Relaxed structures: P31c Si3N4(10-10) on Pnma LaFeO3(001)

1 cell of Si3N4(10-10) on 1 of LaFeO3(001), with [0001] along [100]; the film is strained by +1.0% and −1.2% in the plane and +0.1% along its normal. The learned potential PET-MAD placed the film on the substrate, for up to three pairs of terminations. DFT then relaxed up to 6 Å on each side of the interface, with the rest of the substrate held and the rest of the film rigid, and the same atoms of each slab alone.

The interface (14 Fe, 14 La, 48 N, 42 O and 36 Si atoms), relaxed in r2SCAN+rVV10:
154
Lattice="5.5437 0 0 0 7.8196 0 0 0 53.76" pbc="T T F"
O 1.826 0.042 7.253
O 1.823 3.869 7.255
O 5.31 5.865 7.89
La 2.849 1.959 8.147
Fe 0.216 3.975 8.249
La 2.756 5.869 8.172
Fe 0.217 7.759 8.249
O 5.433 1.954 8.306
O 4.058 4.052 9.369
O 4.059 7.676 9.372
O 1.212 4.184 9.858
O 1.213 7.539 9.857
O 2.664 1.955 10.55
Fe 2.794 0.019 10.943
La 0.113 1.956 10.916
Fe 2.794 3.892 10.944
La 5.381 5.865 10.897
O 2.908 5.864 11.27
O 4.327 0.311 12.158
O 4.327 3.598 12.158
O 1.568 0.311 12.483
O 1.568 3.599 12.483
O 0.078 5.865 13.275
Fe 0 0 13.688
La 2.938 1.955 13.653
Fe 0 3.91 13.688
La 2.606 5.865 13.723
O 5.466 1.955 14.102
O 3.975 4.221 14.894
O 3.975 7.508 14.894
O 1.204 4.221 15.249
O 1.204 7.508 15.249
O 2.694 1.955 16.041
La 5.378 5.865 16.42
Fe 2.772 0 16.455
La 0.166 1.955 16.49
Fe 2.772 3.91 16.455
O 2.85 5.865 16.868
O 4.34 0.311 17.66
O 4.34 3.599 17.66
O 1.568 0.311 18.016
O 1.568 3.599 18.016
O 0.078 5.865 18.808
Fe 0 0 19.221
La 2.938 1.955 19.186
Fe 0 3.91 19.221
La 2.606 5.865 19.257
O 5.466 1.955 19.635
O 3.975 4.221 20.427
O 3.975 7.508 20.427
O 1.206 4.209 20.745
O 1.202 7.541 20.782
O 2.695 1.938 21.599
Fe 2.74 3.9 21.936
La 5.378 5.894 21.943
La 0.184 1.909 22.009
Fe 2.769 7.785 22.015
O 2.819 5.842 22.311
O 4.381 0.287 23.154
O 4.296 3.627 23.236
O 1.47 3.576 23.486
O 1.518 0.218 23.613
O 5.433 5.835 24.297
La 3.099 1.903 24.487
La 2.678 5.649 24.698
Fe 5.501 4.001 24.765
Fe 0.079 7.649 25.048
O 5.416 1.876 25.616
O 3.79 7.403 25.874
O 3.802 4.205 26.227
N 1.029 4.094 26.332
N 2.332 1.639 26.549
N 1.244 6.868 26.467
Si 0.914 2.445 26.836
Si 2.604 0.045 26.935
Si 0.954 5.423 27.401
Si 3.713 4.371 27.878
N 2.357 5.309 28.392
N 5.097 5.31 28.377
N 2.901 0.132 28.593
N 0.884 2.272 28.563
N 3.738 2.911 28.839
Si 2.477 1.74 29.116
Si 2.544 6.576 29.559
Si 5.224 2.68 29.715
Si 5.301 5.618 30.084
N 1.009 6.785 30.357
N 0.047 4.038 30.726
N 3.791 6.24 30.678
N 2.251 1.394 30.825
N 5.023 1.389 30.856
Si 0.863 0.455 31.261
Si 3.621 1.469 31.858
Si 5.272 3.83 32.42
Si 3.645 6.321 32.391
N 3.755 3.006 32.665
N 5.051 5.478 32.948
N 0.869 0.135 32.971
N 3.64 0.134 32.973
N 2.278 5.476 32.995
N 0.982 3.007 33.281
Si 2.501 3.831 33.524
Si 0.874 6.323 33.552
Si 0.875 1.466 34.085
Si 3.645 0.441 34.676
N 2.285 1.403 35.083
N 5.052 1.35 35.111
N 2.82 4.049 35.209
N 0.987 6.252 35.284
N 3.755 6.789 35.592
Si 2.505 5.622 35.862
Si 2.506 2.689 36.234
Si 5.277 6.599 36.423
Si 5.278 1.713 36.796
N 0.985 2.881 37.065
N 0.047 0.139 37.448
N 3.76 2.343 37.374
N 2.278 5.261 37.548
N 5.053 5.311 37.572
Si 0.871 4.351 37.981
Si 3.646 5.375 38.574
Si 3.645 2.412 39.105
Si 5.272 7.74 39.134
N 3.755 6.916 39.379
N 2.278 1.566 39.709
N 5.051 1.568 39.662
N 0.869 4.045 39.685
N 3.64 4.044 39.686
N 0.982 6.917 39.995
Si 2.501 7.74 40.238
Si 0.874 2.413 40.266
Si 0.875 5.376 40.799
Si 3.697 4.33 41.397
N 2.316 5.298 41.755
N 2.818 0.163 41.903
N 5.091 5.251 41.856
N 0.982 2.387 42.008
N 3.845 2.858 42.296
Si 2.528 1.776 42.505
Si 2.514 6.591 42.866
Si 5.311 2.609 43.28
Si 5.292 5.615 43.541
N 1.043 6.752 43.789
N 3.748 6.264 43.996
N 2.29 1.605 44.152
N 5.433 4.049 44.325
N 5.13 1.23 44.46
Si 1.158 0.432 44.692
Si 3.538 1.452 45.36
Si 3.434 6.485 45.665
Si 4.575 4.03 45.866
N 2.509 0.036 45.965
N 3.756 2.731 46.369
N 4.378 5.533 46.561

The strained slab of P31c Si3N4(10-10) alone (48 N and 36 Si atoms), relaxed in r2SCAN+rVV10:
84
Lattice="5.5437 0 0 0 7.8196 0 0 0 33.6" pbc="T T F"
N 1.593 1.588 6.56
N 1.027 6.6 6.734
N 5.296 3.936 7.167
Si 1.796 0.095 7.262
Si 0.669 2.559 7.458
Si 0.78 5.345 7.768
Si 3.947 4.327 8.421
N 2.377 5.125 8.665
N 2.662 0.123 8.793
N 5.072 5.51 8.97
N 1.001 2.35 9.124
N 3.836 2.816 9.316
Si 2.537 1.688 9.585
Si 2.551 6.505 9.844
Si 5.305 2.671 10.253
Si 5.308 5.675 10.62
N 1.085 6.753 10.827
N 3.76 6.286 11.117
N 0.041 4.061 11.22
N 2.346 1.323 11.271
N 5.111 1.375 11.366
Si 0.949 0.408 11.728
Si 3.679 1.444 12.335
Si 5.273 3.817 12.889
Si 3.645 6.307 12.86
N 3.756 2.992 13.134
N 0.87 0.121 13.44
N 3.641 0.12 13.441
N 5.052 5.464 13.417
N 2.279 5.462 13.464
N 0.983 2.993 13.75
Si 2.501 3.817 13.993
Si 0.875 6.309 14.021
Si 0.875 1.452 14.554
Si 3.646 0.427 15.145
N 5.053 1.336 15.58
N 2.286 1.389 15.552
N 2.821 4.035 15.678
N 0.988 6.238 15.753
N 3.756 6.775 16.061
Si 2.506 5.609 16.331
Si 2.507 2.675 16.703
Si 5.278 6.585 16.892
Si 5.279 1.699 17.265
N 0.986 2.867 17.534
N 3.761 2.329 17.843
N 0.048 0.125 17.917
N 2.279 5.247 18.017
N 5.054 5.297 18.041
Si 0.871 4.338 18.45
Si 3.646 5.361 19.042
Si 3.645 2.398 19.574
Si 5.273 7.726 19.603
N 3.756 6.902 19.848
N 5.052 1.554 20.131
N 2.279 1.552 20.178
N 0.87 4.031 20.154
N 3.641 4.03 20.155
N 0.983 6.903 20.464
Si 0.875 2.399 20.735
Si 2.501 7.726 20.707
Si 0.875 5.362 21.267
Si 3.698 4.316 21.866
N 2.317 5.284 22.224
N 5.091 5.237 22.325
N 2.819 0.148 22.372
N 0.983 2.373 22.477
N 3.846 2.844 22.765
Si 2.529 1.762 22.974
Si 2.515 6.577 23.335
Si 5.312 2.595 23.749
Si 5.293 5.601 24.01
N 1.044 6.738 24.257
N 3.749 6.25 24.465
N 2.291 1.591 24.621
N 5.434 4.035 24.794
N 5.131 1.216 24.929
Si 1.159 0.418 25.161
Si 3.539 1.438 25.829
Si 3.435 6.471 26.133
Si 4.576 4.016 26.335
N 2.51 0.022 26.434
N 3.757 2.717 26.838
N 4.378 5.519 27.03

The interface (14 Fe, 14 La, 48 N, 42 O and 36 Si atoms), relaxed in r2SCAN+rVV10:
154
Lattice="5.5437 0 0 0 7.8196 0 0 0 53.76" pbc="T T F"
O 3.471 0.191 7.149
O 1.638 3.984 7.094
O 0.172 6.158 7.789
Fe 5.104 0.065 8.086
La 2.634 2.163 8.119
Fe 0.16 4.191 8.14
La 2.592 6.061 8.135
O 0.151 1.814 8.321
O 4.026 4.156 8.905
O 1.442 7.563 9.739
O 4.247 7.572 9.732
O 1.189 4.14 9.799
O 2.786 2.03 10.544
La 0.112 1.878 10.864
La 5.492 5.917 10.917
Fe 2.822 0.026 10.981
Fe 2.744 3.903 11.025
O 2.911 5.798 11.312
O 4.38 3.604 12.095
O 4.3 0.326 12.26
O 1.568 0.311 12.503
O 1.568 3.599 12.503
O 0.078 5.865 13.295
Fe 0 0 13.708
La 2.938 1.955 13.673
Fe 0 3.91 13.708
La 2.606 5.865 13.744
O 5.466 1.955 14.122
O 3.975 4.221 14.914
O 3.975 7.508 14.914
O 1.204 4.221 15.269
O 1.204 7.508 15.269
O 2.694 1.955 16.062
La 5.378 5.865 16.44
Fe 2.772 0 16.475
La 0.166 1.955 16.51
Fe 2.772 3.91 16.475
O 2.85 5.865 16.889
O 4.34 0.311 17.681
O 4.34 3.599 17.681
O 1.568 0.311 18.036
O 1.568 3.599 18.036
O 0.078 5.865 18.828
Fe 0 0 19.242
La 2.938 1.955 19.206
Fe 0 3.91 19.242
La 2.606 5.865 19.277
O 5.466 1.955 19.655
O 3.975 4.221 20.447
O 3.975 7.508 20.447
O 1.221 4.204 20.735
O 1.179 7.581 20.824
O 2.768 1.94 21.597
La 5.425 5.878 21.867
Fe 2.751 0.018 22.049
Fe 2.731 3.891 21.97
La 0.055 1.819 22.074
O 2.77 5.843 22.266
O 4.237 0.211 23.28
O 4.249 3.638 23.343
O 1.424 3.461 23.39
O 1.497 0.303 23.697
O 0.152 5.851 24.209
Fe 0.098 4.046 24.595
La 3.187 6.017 24.627
La 2.856 2.039 24.802
Fe 0.41 7.524 25.317
O 4.83 1.389 25.807
O 3.223 4.069 26.095
N 0.679 3.579 26.306
N 1.741 6.195 26.507
O 4.602 6.596 26.486
N 1.61 0.964 26.607
Si 0.303 2.045 26.925
Si 1.92 4.552 26.97
Si 1.851 7.45 27.636
Si 4.644 6.557 28.115
N 5.469 2.259 28.591
N 3.249 7.45 28.6
N 1.798 4.405 28.692
N 0.479 7.39 28.687
N 4.526 5.014 28.942
Si 0.235 3.849 29.25
Si 0.234 0.932 29.696
Si 3.03 4.838 29.835
Si 3.006 7.793 30.27
N 1.753 1.141 30.522
N 4.512 0.639 30.827
N 0.458 3.509 30.947
N 2.717 6.197 30.878
N 3.244 3.567 31
Si 1.876 2.619 31.413
Si 4.65 3.634 32.003
Si 4.652 0.67 32.54
Si 3.024 5.998 32.569
N 4.541 5.174 32.814
N 1.884 2.303 33.12
N 4.656 2.302 33.121
N 0.475 7.644 33.144
N 3.245 7.646 33.097
N 1.771 5.175 33.43
Si 1.879 0.671 33.701
Si 0.252 5.999 33.673
Si 1.879 3.634 34.233
Si 4.652 2.609 34.825
N 0.468 3.571 35.232
N 3.245 3.518 35.259
N 1.766 0.6 35.432
N 5.477 6.217 35.358
N 4.541 1.138 35.741
Si 0.248 7.79 36.011
Si 0.247 4.857 36.383
Si 3.02 0.947 36.572
Si 3.018 3.881 36.945
N 1.768 5.049 37.214
N 4.537 4.511 37.523
N 2.705 2.307 37.597
N 0.475 7.429 37.697
N 3.244 7.479 37.721
Si 1.882 6.519 38.129
Si 4.651 7.543 38.722
Si 3.024 2.089 39.283
Si 4.652 4.58 39.254
N 4.541 1.264 39.527
N 3.245 3.736 39.811
N 1.884 6.213 39.834
N 4.656 6.212 39.835
N 0.475 3.734 39.858
N 1.771 1.265 40.144
Si 0.252 2.089 40.387
Si 1.879 4.581 40.415
Si 1.879 7.544 40.947
Si 4.599 6.498 41.546
N 0.437 7.466 41.904
N 3.206 7.419 42.004
N 5.478 2.33 42.052
N 1.771 4.555 42.157
N 4.451 5.026 42.445
Si 0.225 3.944 42.653
Si 0.239 0.94 43.014
Si 2.985 4.777 43.428
Si 3.005 7.783 43.69
N 1.71 1.1 43.937
N 4.548 0.613 44.145
N 0.463 3.773 44.301
N 2.864 6.217 44.474
N 3.167 3.397 44.608
Si 1.595 2.6 44.841
Si 4.759 3.62 45.509
Si 4.863 0.834 45.813
Si 3.721 6.198 46.015
N 0.244 2.205 46.114
N 4.54 4.899 46.518
N 3.919 7.701 46.71

The interface (14 Fe, 14 La, 48 N, 42 O and 36 Si atoms), relaxed in r2SCAN+rVV10:
154
Lattice="5.5437 0 0 0 7.8196 0 0 0 53.76" pbc="T T F"
O 1.826 0.042 7.271
O 1.823 3.869 7.273
O 5.31 5.865 7.908
La 2.849 1.959 8.165
La 2.756 5.869 8.191
O 5.433 1.954 8.325
Fe 0.216 3.975 8.267
Fe 0.217 7.759 8.267
O 4.058 4.052 9.388
O 4.059 7.676 9.391
O 1.212 4.184 9.877
O 1.213 7.539 9.875
O 2.664 1.955 10.568
La 0.113 1.956 10.934
La 5.381 5.865 10.915
Fe 2.794 0.019 10.962
Fe 2.794 3.892 10.962
O 2.908 5.864 11.288
O 4.327 0.311 12.176
O 4.327 3.598 12.176
O 1.568 0.311 12.501
O 1.568 3.599 12.501
O 0.078 5.865 13.293
Fe 0 0 13.707
La 2.938 1.955 13.671
Fe 0 3.91 13.707
La 2.606 5.865 13.742
O 5.466 1.955 14.12
O 3.975 4.221 14.912
O 3.975 7.508 14.912
O 1.204 4.221 15.268
O 1.204 7.508 15.268
O 2.694 1.955 16.06
La 5.378 5.865 16.438
Fe 2.772 0 16.473
La 0.166 1.955 16.508
Fe 2.772 3.91 16.473
O 2.85 5.865 16.887
O 4.34 0.311 17.679
O 4.34 3.599 17.679
O 1.568 0.311 18.034
O 1.568 3.599 18.034
O 0.078 5.865 18.826
Fe 0 0 19.24
La 2.938 1.955 19.205
Fe 0 3.91 19.24
La 2.606 5.865 19.275
O 5.466 1.955 19.653
O 3.975 4.221 20.445
O 3.975 7.508 20.445
O 1.185 4.199 20.837
O 1.202 7.501 20.771
O 2.716 1.94 21.654
La 5.346 5.867 21.945
La 0.177 1.928 21.966
Fe 2.722 7.72 22.049
Fe 2.748 3.957 22.079
O 2.865 5.846 22.327
O 4.456 3.679 23.037
O 4.328 0.293 23.26
O 1.396 0.277 23.464
O 1.519 3.455 23.68
Fe 5.486 4.014 24.588
La 2.902 1.775 24.665
Fe 5.511 7.645 24.71
O 0.295 5.824 24.772
O 4.072 3.579 25.644
O 0.544 1.518 25.686
O 3.803 7.634 25.903
La 2.653 5.105 26.543
Si 0.736 1.715 27.302
Si 3.631 0.163 27.516
N 2.407 1.386 27.644
N 0.927 3.336 28.048
N 5.102 0.825 28.142
N 3.192 6.519 28.19
N 3.702 3.833 28.35
Si 2.497 2.779 28.725
Si 5.16 3.777 29.177
Si 3.619 6.131 29.789
Si 5.21 0.827 29.892
N 5.184 5.341 29.969
N 2.44 2.423 30.409
N 5.22 2.481 30.387
N 1.063 7.797 30.406
N 3.847 7.763 30.445
N 2.36 5.309 30.669
Si 0.848 6.143 30.917
Si 2.465 0.794 30.991
Si 2.452 3.781 31.495
Si 5.225 2.781 32.086
N 1.046 3.731 32.499
N 3.818 3.684 32.522
N 0.508 6.372 32.605
N 2.33 0.76 32.711
N 5.109 1.299 33.002
Si 0.816 0.132 33.272
Si 0.814 5.018 33.644
Si 3.588 1.108 33.833
Si 3.586 4.042 34.206
N 2.336 5.21 34.475
N 5.104 4.672 34.784
N 3.273 2.468 34.858
N 1.042 7.59 34.958
N 3.811 7.64 34.982
Si 2.45 6.681 35.39
Si 5.219 7.704 35.983
Si 3.592 2.25 36.544
Si 5.22 4.741 36.515
N 5.109 1.425 36.789
N 1.042 3.895 37.119
N 3.813 3.897 37.072
N 2.451 6.374 37.095
N 5.224 6.373 37.096
N 2.338 1.426 37.405
Si 0.82 2.25 37.648
Si 2.446 4.742 37.676
Si 2.446 7.705 38.208
Si 5.219 6.68 38.8
N 1.035 7.642 39.207
N 3.812 7.589 39.234
N 0.501 2.469 39.332
N 2.333 4.671 39.407
N 5.109 5.208 39.716
Si 0.816 4.042 39.986
Si 0.814 1.108 40.358
Si 3.588 5.018 40.547
Si 3.586 0.132 40.919
N 2.336 1.3 41.188
N 5.104 0.762 41.498
N 3.816 3.724 41.643
N 3.273 6.378 41.572
N 1.036 3.71 41.663
Si 2.445 2.801 42.061
Si 5.194 3.809 42.673
Si 5.18 0.846 43.214
Si 3.563 6.146 43.304
N 5.049 5.257 43.612
N 3.762 0.008 43.737
N 2.464 2.506 43.741
N 5.172 2.478 43.749
N 0.913 0.14 44.078
Si 2.411 0.879 44.235
N 2.345 5.368 44.239
Si 2.462 3.796 44.908
Si 0.67 5.507 44.945
Si 5.269 2.886 45.422
N 0.966 3.915 45.688
Si 0.65 0.096 45.889
N 3.679 3.328 46.039
N 2.275 0.815 46.053
N 0.2 6.42 46.239
N 5.181 1.398 46.379
Si 3.547 1.714 46.534

The strained slab of P31c Si3N4(10-10) alone (48 N and 36 Si atoms), relaxed in r2SCAN+rVV10:
84
Lattice="5.5437 0 0 0 7.8196 0 0 0 32" pbc="T T F"
Si 0.779 1.683 6.545
N 2.409 1.369 6.702
N 2.989 6.399 6.831
N 5.053 0.788 7.026
N 0.907 3.296 7.046
Si 3.434 0.077 7.198
N 3.738 3.891 7.395
Si 2.496 2.859 7.66
Si 3.445 5.486 8.131
Si 5.236 3.772 8.175
Si 5.193 0.867 8.842
N 5.117 5.348 8.837
N 3.688 0.129 9.001
N 2.396 2.459 9.339
N 0.994 7.81 9.347
N 5.234 2.491 9.354
N 2.271 5.231 9.451
Si 0.794 6.128 9.767
Si 2.409 0.827 9.877
Si 2.418 3.795 10.412
Si 5.211 2.792 11.032
N 1.041 3.711 11.449
N 3.8 3.697 11.433
N 0.518 6.357 11.489
N 2.343 0.728 11.598
N 5.1 1.29 11.907
Si 0.807 0.123 12.177
Si 0.806 5.009 12.55
Si 3.579 1.099 12.738
Si 3.577 4.033 13.111
N 2.327 5.201 13.38
N 5.096 4.663 13.69
N 3.265 2.459 13.764
N 1.034 7.581 13.863
N 3.803 7.631 13.887
Si 2.441 6.671 14.296
Si 5.21 7.695 14.889
Si 3.583 2.241 15.449
Si 5.211 4.732 15.421
N 5.1 1.416 15.694
N 1.034 3.886 16.024
N 3.804 3.888 15.977
N 2.443 6.365 16
N 5.215 6.364 16.002
N 2.33 1.417 16.31
Si 0.811 2.241 16.553
Si 2.438 4.733 16.582
Si 2.438 7.696 17.114
Si 5.211 6.671 17.705
N 1.027 7.633 18.112
N 3.804 7.58 18.14
N 0.492 2.459 18.238
N 2.325 4.662 18.313
N 5.1 5.199 18.621
Si 0.807 4.033 18.891
Si 0.806 1.099 19.264
Si 3.579 5.009 19.452
Si 3.577 0.123 19.825
N 2.327 1.291 20.094
N 5.096 0.753 20.403
N 3.807 3.715 20.549
N 3.265 6.369 20.478
N 1.027 3.701 20.568
Si 2.436 2.792 20.967
Si 5.186 3.8 21.579
Si 5.171 0.837 22.119
Si 3.554 6.137 22.209
N 5.04 5.248 22.518
N 2.455 2.496 22.646
N 3.753 7.818 22.642
N 5.163 2.469 22.655
N 0.904 0.131 22.983
Si 2.402 0.87 23.141
N 2.337 5.359 23.144
Si 2.453 3.787 23.814
Si 0.661 5.498 23.85
Si 5.26 2.877 24.327
N 0.958 3.906 24.594
Si 0.641 0.087 24.794
N 3.67 3.319 24.945
N 2.266 0.806 24.958
N 0.191 6.411 25.145
N 5.173 1.389 25.285
Si 3.538 1.705 25.44
